Relaxed surfaces of PdIn2 (Fm-3m)

Miller indices refer to the conventional cell with roughly a = 6.4 Å. A slab's termination, or an adsorbate's site, needn't be the most stable one. Unless it was free, the lattice is the bulk crystal's, which may come from another functional.

A (111) slab (4 In and 2 Pd atoms), relaxed in RPBE:
6
Lattice="4.6311 0 0 -2.3156 4.0107 0 0 0 20.012" pbc="T T F"
In 2.316 1.337 7.219
Pd 0 0 8.115
In 0 2.674 9.063
In 0 0 10.949
Pd 0 2.674 11.897
In 2.316 1.337 12.793

A (111) slab (12 In and 6 Pd atoms), relaxed in RPBE with the first 9 atoms held:
18
Lattice="0 8.0214 0 -6.9467 4.0107 0 0 0 20.012" pbc="T T F"
In -2.316 1.337 5.969
In -4.631 5.348 5.969
In 0 5.348 5.969
Pd 0 0 6.865
Pd -2.316 4.011 6.865
Pd -4.631 8.021 6.865
In -4.631 2.674 7.813
In 0 2.674 7.813
In -2.316 6.684 7.813
In 0 0.005 9.676
In -2.315 4.015 9.676
In -4.632 8.026 9.676
Pd -4.629 2.678 10.655
Pd 0 2.683 10.654
Pd -2.318 6.689 10.655
In -2.313 1.34 11.639
In -4.634 5.35 11.639
In 0 5.361 11.641

A (111) slab with CH3 added as an adsorbate (1 C, 3 H, 12 In and 6 Pd atoms), relaxed in RPBE with the first 9 atoms held:
22
Lattice="0 8.0214 0 -6.9467 4.0107 0 0 0 20.012" pbc="T T F"
In -2.316 1.337 5.969
In -4.631 5.348 5.969
In 0 5.348 5.969
Pd 0 0 6.865
Pd -2.316 4.011 6.865
Pd -4.631 8.021 6.865
In -4.631 2.674 7.813
In 0 2.674 7.813
In -2.316 6.684 7.813
In -2.284 4.03 9.699
In -4.662 8.041 9.699
In -6.946 12 9.699
Pd -4.613 2.685 10.61
Pd 0 2.661 10.617
Pd -2.331 6.695 10.613
In -2.314 1.338 11.616
In -4.632 5.35 11.615
In 0 5.348 11.667
C -6.906 9.431 13.895
H -6.834 10.478 14.212
H -0.884 4.972 14.28
H -6.036 8.867 14.252

A (111) slab with CH3 added as an adsorbate (1 C, 3 H, 12 In and 6 Pd atoms), relaxed in RPBE with the first 9 atoms held:
22
Lattice="0 8.0214 0 -6.9467 4.0107 0 0 0 20.012" pbc="T T F"
In -2.316 1.337 5.969
In -4.631 5.348 5.969
In 0 5.348 5.969
Pd 0 0 6.865
Pd -2.316 4.011 6.865
Pd -4.631 8.021 6.865
In -4.631 2.674 7.813
In 0 2.674 7.813
In -2.316 6.684 7.813
In -6.856 3.958 9.67
In -2.405 3.959 9.67
In -4.631 8.124 9.67
Pd 0.001 2.674 10.62
Pd -2.315 6.684 10.62
Pd -4.63 2.673 11.181
In -2.216 1.28 11.552
In -0.098 5.29 11.554
In -4.631 5.461 11.554
C -4.623 2.669 13.381
H -5.514 3.183 13.766
H -3.731 3.184 13.762
H -4.623 9.661 13.762
